Relaxed structures from a DFT study of these cases:
- the reaction Hf* + F* + NH3(g) → Hf(NH2)* + HF(g) at a top Hf atom (originally bonded to already come out onto the surface, 6.3 Å from its site, and has 6 F) on fluorinated monoclinic HfO2(-111), with 18.3 F per nm²
- the reaction Hf(NH2)* + 3 F* → Hf vacancy + HfF3(NH2)(g) at a top Hf atom (originally bonded to already come out onto the surface, 6.3 Å from its site, and has 6 F) on fluorinated monoclinic HfO2(-111), with 18.3 F per nm²
- the reaction Hf* + 4 F* → Hf vacancy + HfF4(g) at a top Hf atom (originally bonded to already come out onto the surface, 6.3 Å from its site, and has 6 F) on fluorinated monoclinic HfO2(-111), with 18.3 F per nm²
- the reaction Hf* + 4 F* + NH3(g) → Hf vacancy + HfF3(NH2)(g) + HF(g) at a top Hf atom (originally bonded to already come out onto the surface, 6.3 Å from its site, and has 6 F) on fluorinated monoclinic HfO2(-111), with 18.3 F per nm²
- a top Hf atom (originally bonded to already come out onto the surface, 6.3 Å from its site, and has 6 F) carrying 1 NH2 (the surface has 1 F fewer) on fluorinated monoclinic HfO2(-111), with 18.3 F per nm²

They can include metastable forms and reference structures, such as a clean host or a free molecule. Learned potentials proposed many of the starting structures, and made any amorphous part.

A slab (F47H2Hf36NO48), relaxed in r2SCAN+rVV10 with the first 48 atoms held:
134
Lattice="11.8704 0 0 -4.9449 11.0328 0 0 0 30" pbc="T T F"
F 9.338 1.95 6.002
F 3.736 5.632 6
F -1.868 9.308 6
F 6.496 1.331 6.55
F 0.893 5.012 6.549
F 7.156 8.689 6.55
F 2.478 2.904 6.79
F 8.741 6.584 6.793
F 3.136 10.257 6.793
F -0.059 2.375 6.91
F 6.208 6.051 6.912
F 0.603 9.726 6.913
F 7.902 3.656 7.112
F 2.297 7.333 7.113
F -3.308 11.009 7.113
F 10.588 0.273 7.436
F 4.982 3.952 7.436
F -0.624 7.63 7.437
O 4.238 0.622 7.831
Hf 9.644 2.478 7.787
O -1.368 4.301 7.831
Hf 4.039 6.155 7.787
O 4.898 7.978 7.832
Hf -1.566 9.832 7.787
Hf 6.326 0.195 8.047
Hf 0.721 3.875 8.045
Hf 6.986 7.552 8.046
Hf 3.796 2.488 8.232
Hf -1.809 6.166 8.234
Hf 4.457 9.844 8.233
F 8.348 0.873 8.5
F 2.743 4.551 8.499
F -2.862 8.229 8.502
Hf 0.484 0.349 8.714
Hf 6.749 4.027 8.713
Hf 1.143 7.705 8.713
F 1.806 2.053 8.871
O 5.873 2.157 8.941
F 8.072 5.729 8.873
O 0.267 5.835 8.941
F 2.467 9.407 8.875
O 6.533 9.512 8.942
O -0.677 2.062 9.205
O 5.588 5.74 9.205
O -0.017 9.419 9.206
O 8.494 3.226 9.455
O 2.889 6.904 9.455
O -2.716 10.583 9.456
O 3.814 2.916 10.17
O -1.791 6.586 10.168
O 4.469 10.271 10.174
O 6.604 0.205 10.49
O 0.999 3.877 10.477
O 7.26 7.566 10.482
O 0.209 0.248 10.817
O 6.476 3.929 10.818
O 0.87 7.602 10.817
Hf 5.51 1.974 11.088
Hf -0.094 5.641 11.084
Hf 6.147 9.337 11.103
O 4.209 0.423 11.268
Hf -0.291 2.307 11.308
O -1.389 4.093 11.274
Hf 5.97 5.995 11.302
O 4.86 7.775 11.257
Hf 0.367 9.669 11.298
O 9.629 1.686 11.533
Hf 8.532 3.475 11.521
Hf 2.925 7.142 11.513
O -1.586 9.041 11.537
Hf -2.68 10.841 11.503
O 4.03 5.356 11.554
Hf 8.357 0.129 11.73
Hf 2.735 3.79 11.719
Hf -2.864 7.477 11.692
O 1.767 1.848 11.974
O 8.019 5.536 11.98
O 2.42 9.2 11.983
O 7.244 1.908 12.349
O 1.639 5.564 12.342
O -3.975 9.266 12.348
O 4.426 2.852 12.636
O -1.168 6.523 12.625
O 5.105 10.222 12.657
O 0.391 9.924 13.346
O -0.264 2.521 13.368
O 6.031 6.326 13.354
O 2.606 0.004 13.619
O 8.896 3.743 13.602
O 3.29 7.384 13.611
O -3.209 7.302 13.829
O 2.362 3.604 13.878
F 6.409 3.777 13.914
F 0.831 7.406 13.912
O 3.006 10.972 13.859
F 0.148 0.009 14.145
Hf 1.461 1.75 14.131
Hf 7.756 5.449 14.086
Hf 2.134 9.112 14.071
F 5.49 1.22 14.315
F -0.106 4.878 14.332
F 6.161 8.686 14.472
Hf 4.435 3.288 14.566
Hf -1.14 6.94 14.56
Hf -3.582 9.257 14.61
Hf 5.028 10.657 14.645
Hf 7.517 1.942 14.73
Hf 1.944 5.596 14.725
O 9.565 1.526 14.915
O 4.028 5.169 14.923
O -1.541 8.817 14.932
Hf -1.407 3.315 15.108
Hf 4.863 7.009 15.055
Hf -0.738 10.669 15.063
F 3.276 1.795 15.37
F -2.383 5.549 15.382
F 3.85 9.145 15.38
F 6.605 5.828 15.692
F 0.998 9.492 15.69
N 0.34 2.131 15.906
F 8.299 3.423 15.908
F 2.722 7.039 15.92
F -2.864 10.687 15.919
F 5.776 2.888 15.997
F 0.201 6.546 15.994
F 7.363 0.785 16.226
F 7.974 8.254 16.191
F 1.809 4.469 16.262
F 5.992 10.528 16.321
H 0.036 1.29 16.401
H 0.764 2.732 16.611
F 4.524 0.142 16.851
F -1.169 3.99 16.872
F 5.141 7.474 16.858

A slab (F47H2Hf36NO48), relaxed in r2SCAN+rVV10 with the first 48 atoms held:
134
Lattice="11.8704 0 0 -4.9449 11.0328 0 0 0 30" pbc="T T F"
F 9.338 1.95 6.002
F 3.736 5.632 6
F -1.868 9.308 6
F 6.496 1.331 6.55
F 0.893 5.012 6.549
F 7.156 8.689 6.55
F 2.478 2.904 6.79
F 8.741 6.584 6.793
F 3.136 10.257 6.793
F -0.059 2.375 6.91
F 6.208 6.051 6.912
F 0.603 9.726 6.913
F 7.902 3.656 7.112
F 2.297 7.333 7.113
F -3.308 11.009 7.113
F 10.588 0.273 7.436
F 4.982 3.952 7.436
F -0.624 7.63 7.437
O 4.238 0.622 7.831
Hf 9.644 2.478 7.787
O -1.368 4.301 7.831
Hf 4.039 6.155 7.787
O 4.898 7.978 7.832
Hf -1.566 9.832 7.787
Hf 6.326 0.195 8.047
Hf 0.721 3.875 8.045
Hf 6.986 7.552 8.046
Hf 3.796 2.488 8.232
Hf -1.809 6.166 8.234
Hf 4.457 9.844 8.233
F 8.348 0.873 8.5
F 2.743 4.551 8.499
F -2.862 8.229 8.502
Hf 0.484 0.349 8.714
Hf 6.749 4.027 8.713
Hf 1.143 7.705 8.713
F 1.806 2.053 8.871
O 5.873 2.157 8.941
F 8.072 5.729 8.873
O 0.267 5.835 8.941
F 2.467 9.407 8.875
O 6.533 9.512 8.942
O -0.677 2.062 9.205
O 5.588 5.74 9.205
O -0.017 9.419 9.206
O 8.494 3.226 9.455
O 2.889 6.904 9.455
O -2.716 10.583 9.456
O 3.815 2.911 10.169
O -1.803 6.569 10.173
O 4.467 10.268 10.182
O 6.604 0.196 10.495
O 0.991 3.861 10.483
O 7.274 7.545 10.52
O 0.22 0.257 10.821
O 6.482 3.937 10.802
O 0.873 7.61 10.812
Hf 5.509 1.963 11.088
Hf -0.093 5.644 11.089
Hf 6.147 9.341 11.124
O 4.213 0.417 11.284
Hf -0.292 2.307 11.321
O -1.397 4.089 11.298
O 4.876 7.774 11.269
Hf 0.37 9.658 11.307
Hf 8.516 3.457 11.433
Hf 5.994 5.995 11.35
O 9.623 1.689 11.504
Hf 2.934 7.144 11.512
O -1.591 9.032 11.529
Hf -2.677 10.822 11.505
O 4.057 5.36 11.567
Hf 8.359 0.129 11.747
Hf 2.749 3.811 11.712
Hf -2.854 7.462 11.73
O 1.785 1.849 12.005
O 2.43 9.202 11.999
O 8.052 5.472 12.066
O 7.259 1.923 12.322
O 1.662 5.576 12.288
O -3.973 9.276 12.358
O 4.455 2.867 12.63
O -1.144 6.53 12.624
O 5.112 10.257 12.674
O -0.272 2.486 13.373
O 6.07 6.362 13.388
O 0.38 9.879 13.357
F 8.955 3.649 13.524
O 3.315 7.38 13.611
O -2.333 11.027 13.622
O 2.402 3.627 13.86
F 6.473 3.764 13.923
O -3.221 7.318 13.852
F 0.869 7.371 13.936
O 2.982 10.98 13.897
Hf 1.482 1.766 14.085
Hf 2.141 9.082 14.084
F 0.167 0.032 14.22
Hf 7.809 5.45 14.198
F 5.479 1.188 14.305
F 0.051 4.833 14.315
F 6.167 8.733 14.49
Hf 4.45 3.3 14.555
Hf -1.131 6.872 14.588
Hf -3.579 9.253 14.645
Hf 5.036 10.733 14.679
Hf 7.45 1.842 14.846
Hf 1.984 5.593 14.79
O 9.517 1.61 14.904
O 4.083 5.18 14.939
O -1.557 8.781 15.003
Hf 4.888 7.045 15.053
Hf -0.757 10.621 15.07
Hf -1.37 3.407 15.207
O -2.245 5.365 15.184
F 3.267 1.82 15.354
F 3.87 9.17 15.359
F 0.436 2.319 15.731
F 6.623 5.86 15.742
F 1.014 9.491 15.703
F 8.186 3.528 15.752
F 2.759 7.078 15.935
F -2.847 10.708 15.932
F 5.773 2.826 16.007
F 0.262 6.498 16.016
F 7.932 8.286 16.236
F 1.915 4.458 16.31
F 7.393 0.741 16.366
F 5.909 10.588 16.373
F 4.558 0.185 16.824
F 5.155 7.506 16.863
N -1.245 3.538 17.177
H -0.517 3.128 17.746
H 9.945 4.002 17.765

A slab (F47H2Hf36NO48), relaxed in r2SCAN+rVV10 with the first 48 atoms held:
134
Lattice="11.8704 0 0 -4.9449 11.0328 0 0 0 30" pbc="T T F"
F 9.338 1.95 6.002
F 3.736 5.632 6
F -1.868 9.308 6
F 6.496 1.331 6.55
F 0.893 5.012 6.549
F 7.156 8.689 6.55
F 2.478 2.904 6.79
F 8.741 6.584 6.793
F 3.136 10.257 6.793
F -0.059 2.375 6.91
F 6.208 6.051 6.912
F 0.603 9.726 6.913
F 7.902 3.656 7.112
F 2.297 7.333 7.113
F -3.308 11.009 7.113
F 10.588 0.273 7.436
F 4.982 3.952 7.436
F -0.624 7.63 7.437
O 4.238 0.622 7.831
Hf 9.644 2.478 7.787
O -1.368 4.301 7.831
Hf 4.039 6.155 7.787
O 4.898 7.978 7.832
Hf -1.566 9.832 7.787
Hf 6.326 0.195 8.047
Hf 0.721 3.875 8.045
Hf 6.986 7.552 8.046
Hf 3.796 2.488 8.232
Hf -1.809 6.166 8.234
Hf 4.457 9.844 8.233
F 8.348 0.873 8.5
F 2.743 4.551 8.499
F -2.862 8.229 8.502
Hf 0.484 0.349 8.714
Hf 6.749 4.027 8.713
Hf 1.143 7.705 8.713
F 1.806 2.053 8.871
O 5.873 2.157 8.941
F 8.072 5.729 8.873
O 0.267 5.835 8.941
F 2.467 9.407 8.875
O 6.533 9.512 8.942
O -0.677 2.062 9.205
O 5.588 5.74 9.205
O -0.017 9.419 9.206
O 8.494 3.226 9.455
O 2.889 6.904 9.455
O -2.716 10.583 9.456
O 3.808 2.914 10.179
O -1.789 6.589 10.17
O 4.472 10.265 10.165
O 6.6 0.213 10.484
O 0.998 3.883 10.5
O 7.265 7.547 10.469
O 0.211 0.253 10.815
O 6.48 3.927 10.817
O 0.867 7.602 10.817
Hf 5.485 1.987 11.113
Hf -0.094 5.647 11.093
Hf 6.174 9.32 11.076
O 4.205 0.424 11.267
Hf -0.29 2.312 11.311
O -1.402 4.099 11.287
Hf 5.962 5.986 11.279
O 4.874 7.772 11.254
Hf 0.371 9.677 11.304
O 9.623 1.68 11.533
Hf 8.536 3.461 11.508
O 4.016 5.367 11.515
Hf 2.92 7.155 11.514
Hf -2.681 10.828 11.518
O -1.568 9.04 11.55
Hf 8.344 0.113 11.698
Hf 2.756 3.805 11.745
Hf -2.859 7.49 11.702
O 1.764 1.847 11.989
O 8.031 5.522 11.976
O 2.403 9.208 11.98
O -3.962 9.25 12.315
O 7.239 1.909 12.355
O 1.642 5.586 12.358
O -1.183 6.533 12.633
O 5.108 10.2 12.61
O 4.456 2.882 12.674
O 5.971 6.178 13.338
O -0.278 2.553 13.351
O 0.428 10.001 13.362
O 2.629 0.032 13.616
O 3.326 7.454 13.584
O 8.839 3.687 13.673
O -3.245 7.296 13.841
O 3.07 10.945 13.823
F 0.176 0.029 13.926
O 2.337 3.612 13.875
F 0.802 7.44 13.91
Hf 7.729 5.452 14.039
Hf 1.457 1.755 14.079
Hf 2.143 9.121 14.106
F 6.423 3.685 14.217
F -0.147 4.895 14.313
F 6.171 8.535 14.297
F 5.499 1.327 14.488
Hf 5.128 10.598 14.546
Hf 7.626 1.885 14.649
Hf -1.181 6.955 14.566
Hf 4.372 3.3 14.681
Hf 1.876 5.591 14.753
Hf -3.669 9.255 14.754
O 9.685 1.43 14.913
O 3.949 5.21 14.915
O -1.579 8.836 14.922
Hf 4.831 6.993 15.028
Hf -0.75 10.68 15.057
Hf -1.414 3.309 15.151
F 3.179 1.781 15.385
F -2.393 5.495 15.378
F 3.921 9.182 15.397
F 0.318 2.096 15.714
F 6.635 5.865 15.684
F 0.975 9.467 15.701
F 2.645 7.129 15.856
F -2.88 10.695 15.939
F 0.163 6.548 15.996
F 6.462 10.172 15.995
F 7.331 0.736 16.159
N 8.451 3.164 16.205
F 8.072 8.092 16.245
F 1.779 4.444 16.252
F 5.288 3.131 16.362
H 8.022 4.018 16.554
F -0.882 3.978 16.841
F 5.092 7.441 16.842
F 4.483 0.111 16.86
H 8.535 2.584 17.038

A slab (F47H2Hf36NO48), relaxed in r2SCAN+rVV10 with the first 48 atoms held:
134
Lattice="11.8704 0 0 -4.9449 11.0328 0 0 0 30" pbc="T T F"
F 9.338 1.95 6.002
F 3.736 5.632 6
F -1.868 9.308 6
F 6.496 1.331 6.55
F 0.893 5.012 6.549
F 7.156 8.689 6.55
F 2.478 2.904 6.79
F 8.741 6.584 6.793
F 3.136 10.257 6.793
F -0.059 2.375 6.91
F 6.208 6.051 6.912
F 0.603 9.726 6.913
F 7.902 3.656 7.112
F 2.297 7.333 7.113
F -3.308 11.009 7.113
F 10.588 0.273 7.436
F 4.982 3.952 7.436
F -0.624 7.63 7.437
O 4.238 0.622 7.831
Hf 9.644 2.478 7.787
O -1.368 4.301 7.831
Hf 4.039 6.155 7.787
O 4.898 7.978 7.832
Hf -1.566 9.832 7.787
Hf 6.326 0.195 8.047
Hf 0.721 3.875 8.045
Hf 6.986 7.552 8.046
Hf 3.796 2.488 8.232
Hf -1.809 6.166 8.234
Hf 4.457 9.844 8.233
F 8.348 0.873 8.5
F 2.743 4.551 8.499
F -2.862 8.229 8.502
Hf 0.484 0.349 8.714
Hf 6.749 4.027 8.713
Hf 1.143 7.705 8.713
F 1.806 2.053 8.871
O 5.873 2.157 8.941
F 8.072 5.729 8.873
O 0.267 5.835 8.941
F 2.467 9.407 8.875
O 6.533 9.512 8.942
O -0.677 2.062 9.205
O 5.588 5.74 9.205
O -0.017 9.419 9.206
O 8.494 3.226 9.455
O 2.889 6.904 9.455
O -2.716 10.583 9.456
O 3.782 2.906 10.192
O -1.794 6.566 10.174
O 4.479 10.295 10.163
O 6.582 0.209 10.477
O 1.002 3.846 10.516
O 7.278 7.56 10.478
O 0.219 0.26 10.801
O 6.481 3.942 10.816
O 0.868 7.614 10.819
Hf 5.46 2.004 11.117
Hf -0.071 5.646 11.114
Hf 6.146 9.319 11.081
Hf -0.282 2.303 11.244
O 4.873 7.773 11.199
O 4.194 0.419 11.292
O -1.369 4.081 11.335
Hf 5.971 5.989 11.296
Hf 0.373 9.676 11.301
Hf 8.539 3.501 11.523
O 4.034 5.355 11.529
Hf 2.926 7.134 11.513
O -1.587 9.036 11.546
Hf -2.672 10.823 11.482
O 9.649 1.696 11.577
Hf 8.35 0.124 11.7
Hf -2.857 7.452 11.71
Hf 2.775 3.799 11.832
O 8.025 5.541 12.009
O 2.414 9.24 11.964
O 1.757 1.808 12.063
O 7.228 1.908 12.283
O 1.665 5.584 12.299
O -3.989 9.273 12.334
O -1.18 6.539 12.629
O 5.129 10.22 12.625
O 4.462 2.868 12.708
O 5.958 6.247 13.344
F -0.236 2.43 13.364
O 0.441 9.984 13.366
O 3.419 7.531 13.51
O 8.702 3.654 13.618
O -2.342 10.894 13.639
O 8.046 0.013 13.878
O -3.243 7.327 13.87
O 2.284 3.59 13.98
F 0.824 7.432 13.988
Hf 7.651 5.375 14.121
Hf 2.184 9.09 14.061
Hf 1.507 1.627 14.155
F -0.086 4.964 14.288
O 0.204 0.026 14.491
Hf 7.685 2.088 14.452
F 6.152 8.688 14.453
Hf -3.516 9.304 14.477
F 5.692 1.281 14.605
O 6.449 3.754 14.599
Hf -1.204 6.817 14.598
Hf 5.152 10.679 14.592
F 9.768 1.596 14.847
Hf 4.498 3.371 14.794
O 3.908 5.257 14.968
Hf 1.785 5.471 14.974
Hf 4.803 7.044 15.016
O -1.528 8.779 15.029
F 3.382 1.618 15.111
Hf -0.609 10.633 15.099
F 3.885 9.198 15.32
F 9.335 5.534 15.451
F 6.671 6.214 15.713
F 1.141 9.583 15.723
F 2.592 7.189 15.785
F 0.912 1.89 16.107
F 0.115 6.503 16.103
F -2.657 10.783 16.072
F 7.717 1.786 16.335
F 7.633 9.072 16.348
F 1.751 4.443 16.532
F 4.689 3.113 16.662
N 5.508 10.592 16.841
F 4.633 0.117 16.894
F 4.978 7.599 16.852
H 5.312 9.631 17.139
Hf 0.585 0.131 17.322
H 9.775 0.155 17.32
F -0.077 1.458 18.479
F -3.564 10.208 18.72

A slab (F47H2Hf36NO48), relaxed in r2SCAN+rVV10 with the first 48 atoms held:
134
Lattice="11.8704 0 0 -4.9449 11.0328 0 0 0 30" pbc="T T F"
F 9.338 1.95 6.002
F 3.736 5.632 6
F -1.868 9.308 6
F 6.496 1.331 6.55
F 0.893 5.012 6.549
F 7.156 8.689 6.55
F 2.478 2.904 6.79
F 8.741 6.584 6.793
F 3.136 10.257 6.793
F -0.059 2.375 6.91
F 6.208 6.051 6.912
F 0.603 9.726 6.913
F 7.902 3.656 7.112
F 2.297 7.333 7.113
F -3.308 11.009 7.113
F 10.588 0.273 7.436
F 4.982 3.952 7.436
F -0.624 7.63 7.437
O 4.238 0.622 7.831
Hf 9.644 2.478 7.787
O -1.368 4.301 7.831
Hf 4.039 6.155 7.787
O 4.898 7.978 7.832
Hf -1.566 9.832 7.787
Hf 6.326 0.195 8.047
Hf 0.721 3.875 8.045
Hf 6.986 7.552 8.046
Hf 3.796 2.488 8.232
Hf -1.809 6.166 8.234
Hf 4.457 9.844 8.233
F 8.348 0.873 8.5
F 2.743 4.551 8.499
F -2.862 8.229 8.502
Hf 0.484 0.349 8.714
Hf 6.749 4.027 8.713
Hf 1.143 7.705 8.713
F 1.806 2.053 8.871
O 5.873 2.157 8.941
F 8.072 5.729 8.873
O 0.267 5.835 8.941
F 2.467 9.407 8.875
O 6.533 9.512 8.942
O -0.677 2.062 9.205
O 5.588 5.74 9.205
O -0.017 9.419 9.206
O 8.494 3.226 9.455
O 2.889 6.904 9.455
O -2.716 10.583 9.456
O 3.788 2.912 10.195
O -1.786 6.589 10.166
O 4.485 10.299 10.158
O 6.586 0.221 10.489
O 1.003 3.844 10.505
O 7.279 7.549 10.468
O 0.217 0.266 10.795
O 6.481 3.937 10.821
O 0.87 7.622 10.814
Hf 5.456 2.008 11.128
Hf -0.067 5.647 11.103
Hf 6.146 9.309 11.068
Hf -0.274 2.304 11.244
O 4.874 7.759 11.17
O 4.191 0.419 11.297
O -1.377 4.088 11.295
Hf 5.975 5.989 11.304
Hf 0.383 9.672 11.295
Hf 8.545 3.506 11.517
Hf 2.932 7.138 11.518
Hf -2.679 10.848 11.484
O 9.651 1.692 11.597
O 4.051 5.347 11.571
O -1.575 9.056 11.587
Hf 8.358 0.119 11.697
Hf -2.853 7.457 11.697
Hf 2.762 3.798 11.831
O 8.03 5.542 12.008
O 2.431 9.23 11.965
O 1.747 1.821 12.068
O 7.215 1.916 12.329
O 1.667 5.593 12.266
O -3.974 9.278 12.274
O -1.172 6.537 12.617
O 5.113 10.143 12.624
O 4.429 2.821 12.727
F -0.249 2.565 13.326
O 0.505 10.014 13.344
O 5.997 6.325 13.355
O 3.455 7.551 13.523
O 8.703 3.647 13.597
O 8.098 0.05 13.829
O -2.327 10.928 13.759
O -3.238 7.331 13.856
O 2.317 3.648 13.994
F 0.849 7.478 13.977
Hf 7.668 5.374 14.125
Hf 2.236 9.119 14.079
O 0.188 0.064 14.227
Hf 1.431 1.703 14.221
F -0.04 5.006 14.3
Hf 7.641 2.134 14.442
O 6.38 3.764 14.442
Hf -3.522 9.321 14.423
Hf -1.182 6.851 14.574
F 6.243 8.744 14.641
Hf 5.201 10.724 14.565
F 5.663 1.311 14.69
Hf 4.435 3.368 14.788
F 9.777 1.686 14.903
O -1.505 8.812 14.944
O 3.929 5.278 15.039
Hf 1.8 5.507 15.041
Hf 4.836 7.054 15.029
Hf -0.603 10.643 15.005
F 3.284 1.62 15.272
F 3.955 9.256 15.347
F 9.375 5.562 15.424
F 6.694 6.175 15.731
F 1.171 9.709 15.722
F 2.589 7.273 15.777
F 0.648 2.101 15.916
F 0.135 6.548 16.104
F 7.79 0.891 16.208
F 8.287 3.208 16.232
F -3.75 9.611 16.301
F 4.901 3.063 16.614
F 1.81 4.501 16.608
N 5.505 11.02 16.809
F 4.987 7.57 16.869
F -0.908 10.765 16.867
H 11.451 0.093 16.987
Hf 9.356 1.798 17.315
H 5.225 10.193 17.34
F -1.191 3.058 17.736
F 8.589 1.424 18.975

A slab (F47H2Hf36NO48), relaxed in r2SCAN+rVV10 with the first 48 atoms held:
134
Lattice="11.8704 0 0 -4.9449 11.0328 0 0 0 30" pbc="T T F"
F 9.338 1.95 6.002
F 3.736 5.632 6
F -1.868 9.308 6
F 6.496 1.331 6.55
F 0.893 5.012 6.549
F 7.156 8.689 6.55
F 2.478 2.904 6.79
F 8.741 6.584 6.793
F 3.136 10.257 6.793
F -0.059 2.375 6.91
F 6.208 6.051 6.912
F 0.603 9.726 6.913
F 7.902 3.656 7.112
F 2.297 7.333 7.113
F -3.308 11.009 7.113
F 10.588 0.273 7.436
F 4.982 3.952 7.436
F -0.624 7.63 7.437
O 4.238 0.622 7.831
Hf 9.644 2.478 7.787
O -1.368 4.301 7.831
Hf 4.039 6.155 7.787
O 4.898 7.978 7.832
Hf -1.566 9.832 7.787
Hf 6.326 0.195 8.047
Hf 0.721 3.875 8.045
Hf 6.986 7.552 8.046
Hf 3.796 2.488 8.232
Hf -1.809 6.166 8.234
Hf 4.457 9.844 8.233
F 8.348 0.873 8.5
F 2.743 4.551 8.499
F -2.862 8.229 8.502
Hf 0.484 0.349 8.714
Hf 6.749 4.027 8.713
Hf 1.143 7.705 8.713
F 1.806 2.053 8.871
O 5.873 2.157 8.941
F 8.072 5.729 8.873
O 0.267 5.835 8.941
F 2.467 9.407 8.875
O 6.533 9.512 8.942
O -0.677 2.062 9.205
O 5.588 5.74 9.205
O -0.017 9.419 9.206
O 8.494 3.226 9.455
O 2.889 6.904 9.455
O -2.716 10.583 9.456
O 3.783 2.906 10.201
O -1.781 6.573 10.165
O 4.482 10.304 10.153
O 6.587 0.218 10.468
O 1.004 3.847 10.527
O 7.272 7.559 10.455
O 0.211 0.264 10.801
O 6.478 3.937 10.816
O 0.872 7.606 10.823
Hf 5.462 1.994 11.11
Hf -0.07 5.649 11.115
Hf 6.161 9.319 11.076
O 4.87 7.773 11.182
O 4.197 0.426 11.268
Hf -0.286 2.297 11.255
O -1.379 4.084 11.333
Hf 5.965 5.996 11.278
Hf 0.37 9.681 11.31
Hf 8.535 3.507 11.505
O 4.032 5.347 11.54
Hf 2.931 7.139 11.522
O -1.568 9.048 11.549
Hf -2.68 10.835 11.511
O 9.631 1.704 11.588
Hf 8.345 0.106 11.681
Hf -2.848 7.483 11.681
Hf 2.757 3.786 11.832
O 8.031 5.557 11.964
O 2.402 9.238 11.961
O 1.727 1.811 12.093
O 7.221 1.91 12.301
O 1.67 5.575 12.332
O -3.971 9.265 12.299
O -1.174 6.536 12.617
O 5.09 10.193 12.598
O 4.468 2.852 12.737
F -0.252 2.461 13.349
O 5.974 6.276 13.331
O 0.453 10.03 13.375
O 3.439 7.574 13.514
O 8.596 3.699 13.634
O -2.268 10.975 13.623
O -3.216 7.322 13.805
O 3.06 11.02 13.868
O 2.278 3.55 13.98
F 0.834 7.433 13.967
Hf 7.696 5.507 14.066
Hf 2.176 9.101 14.084
Hf 1.434 1.566 14.217
F -0.097 4.938 14.267
O -4.749 10.995 14.286
Hf 7.772 2.028 14.412
F 6.357 3.763 14.44
F 6.154 8.663 14.529
Hf -1.181 6.815 14.587
Hf -3.529 9.29 14.587
Hf 5.162 10.66 14.552
F 5.71 1.359 14.73
O 9.691 1.561 14.84
Hf 4.335 3.316 14.764
O 3.895 5.236 14.865
Hf 1.772 5.458 14.933
Hf 4.789 7.03 15.036
O -1.456 8.754 14.959
Hf -0.675 10.621 15.11
F 3.237 1.676 15.348
F 9.304 5.588 15.447
F 3.9 9.233 15.4
F 6.592 5.984 15.697
F 1.133 9.597 15.739
F 2.595 7.164 15.759
F 0.368 2.062 15.928
F -2.739 10.662 15.957
F 0.16 6.464 16.078
F 7.941 8.399 16.221
F 1.846 4.38 16.474
N 8.024 2.447 16.584
F 4.99 3.244 16.56
F 5.586 11.007 16.573
Hf 10.259 2.114 16.808
F 4.603 0.131 16.901
H 7.704 3.356 16.923
F -1.239 3.958 16.937
F 4.925 7.402 16.887
H 7.492 1.802 17.174
F 10.091 1.649 18.625

A slab (F47H2Hf36NO48), relaxed in r2SCAN+rVV10 with the first 48 atoms held:
134
Lattice="11.8704 0 0 -4.9449 11.0328 0 0 0 30" pbc="T T F"
F 9.338 1.95 6.002
F 3.736 5.632 6
F -1.868 9.308 6
F 6.496 1.331 6.55
F 0.893 5.012 6.549
F 7.156 8.689 6.55
F 2.478 2.904 6.79
F 8.741 6.584 6.793
F 3.136 10.257 6.793
F -0.059 2.375 6.91
F 6.208 6.051 6.912
F 0.603 9.726 6.913
F 7.902 3.656 7.112
F 2.297 7.333 7.113
F -3.308 11.009 7.113
F 10.588 0.273 7.436
F 4.982 3.952 7.436
F -0.624 7.63 7.437
O 4.238 0.622 7.831
Hf 9.644 2.478 7.787
O -1.368 4.301 7.831
Hf 4.039 6.155 7.787
O 4.898 7.978 7.832
Hf -1.566 9.832 7.787
Hf 6.326 0.195 8.047
Hf 0.721 3.875 8.045
Hf 6.986 7.552 8.046
Hf 3.796 2.488 8.232
Hf -1.809 6.166 8.234
Hf 4.457 9.844 8.233
F 8.348 0.873 8.5
F 2.743 4.551 8.499
F -2.862 8.229 8.502
Hf 0.484 0.349 8.714
Hf 6.749 4.027 8.713
Hf 1.143 7.705 8.713
F 1.806 2.053 8.871
O 5.873 2.157 8.941
F 8.072 5.729 8.873
O 0.267 5.835 8.941
F 2.467 9.407 8.875
O 6.533 9.512 8.942
O -0.677 2.062 9.205
O 5.588 5.74 9.205
O -0.017 9.419 9.206
O 8.494 3.226 9.455
O 2.889 6.904 9.455
O -2.716 10.583 9.456
O 3.787 2.894 10.178
O -1.813 6.577 10.172
O 4.48 10.277 10.176
O 6.599 0.197 10.465
O 0.966 3.81 10.467
O 7.285 7.562 10.508
O 0.226 0.26 10.809
O 6.487 3.931 10.808
O 0.853 7.637 10.808
Hf 5.5 1.967 11.049
Hf -0.099 5.641 11.083
Hf 6.16 9.317 11.098
Hf -0.298 2.29 11.249
O 4.891 7.765 11.238
O 4.2 0.433 11.278
O -1.388 4.068 11.335
Hf 5.965 5.982 11.304
Hf 0.366 9.67 11.317
Hf 8.53 3.492 11.53
O 4.038 5.349 11.514
Hf 2.912 7.133 11.511
Hf -2.669 10.839 11.51
O 9.628 1.685 11.579
O -1.584 9.044 11.571
Hf 8.355 0.097 11.725
Hf -2.858 7.458 11.747
Hf 2.722 3.833 11.756
O 8.002 5.535 12.04
O 2.411 9.225 11.983
O 1.739 1.835 12.105
O 1.656 5.589 12.117
O 7.208 1.881 12.303
O -3.97 9.288 12.368
O 4.522 2.925 12.619
O -1.189 6.495 12.626
O 5.137 10.214 12.649
F -0.27 2.446 13.355
O 5.887 6.105 13.395
O 0.451 10.033 13.373
O 3.422 7.494 13.527
O 8.672 3.628 13.634
O -2.278 10.978 13.646
O 2.421 3.649 13.88
O -3.238 7.305 13.883
O 3.107 11.007 13.913
F 0.775 7.501 13.977
Hf 2.154 9.054 14.077
Hf 1.457 1.66 14.2
Hf 7.663 5.367 14.153
F 0.083 4.978 14.258
O 0.206 0.055 14.452
Hf 7.704 2.04 14.474
Hf 4.525 3.266 14.521
F 6.135 8.638 14.48
Hf -3.5 9.323 14.549
F 5.6 1.326 14.57
Hf -1.123 6.77 14.587
Hf 5.171 10.607 14.625
O 6.45 3.708 14.726
F 9.745 1.537 14.915
Hf 4.717 6.906 15.018
O -1.483 8.718 14.994
Hf -0.66 10.594 15.129
F 3.334 1.787 15.33
O 3.959 5.038 15.275
F 9.387 5.488 15.434
F 3.843 9.109 15.377
Hf 1.768 5.022 15.484
F 0.935 2.907 15.712
F 6.652 6.174 15.741
F 1.106 9.528 15.745
F 2.536 6.941 15.765
F -2.646 10.659 15.976
F 0.13 6.287 16.186
F 7.594 1.738 16.346
F 7.758 8.621 16.333
F 5.648 10.321 16.588
F 4.699 0.242 16.851
N 4.98 7.504 17.089
F 2.064 4.556 17.27
H 4.095 7.795 17.504
H 5.263 6.676 17.615
Hf 6.486 8.994 18.104
F -4.184 10.421 18.479
F 7.323 7.482 18.886
F 5.08 9.379 19.311
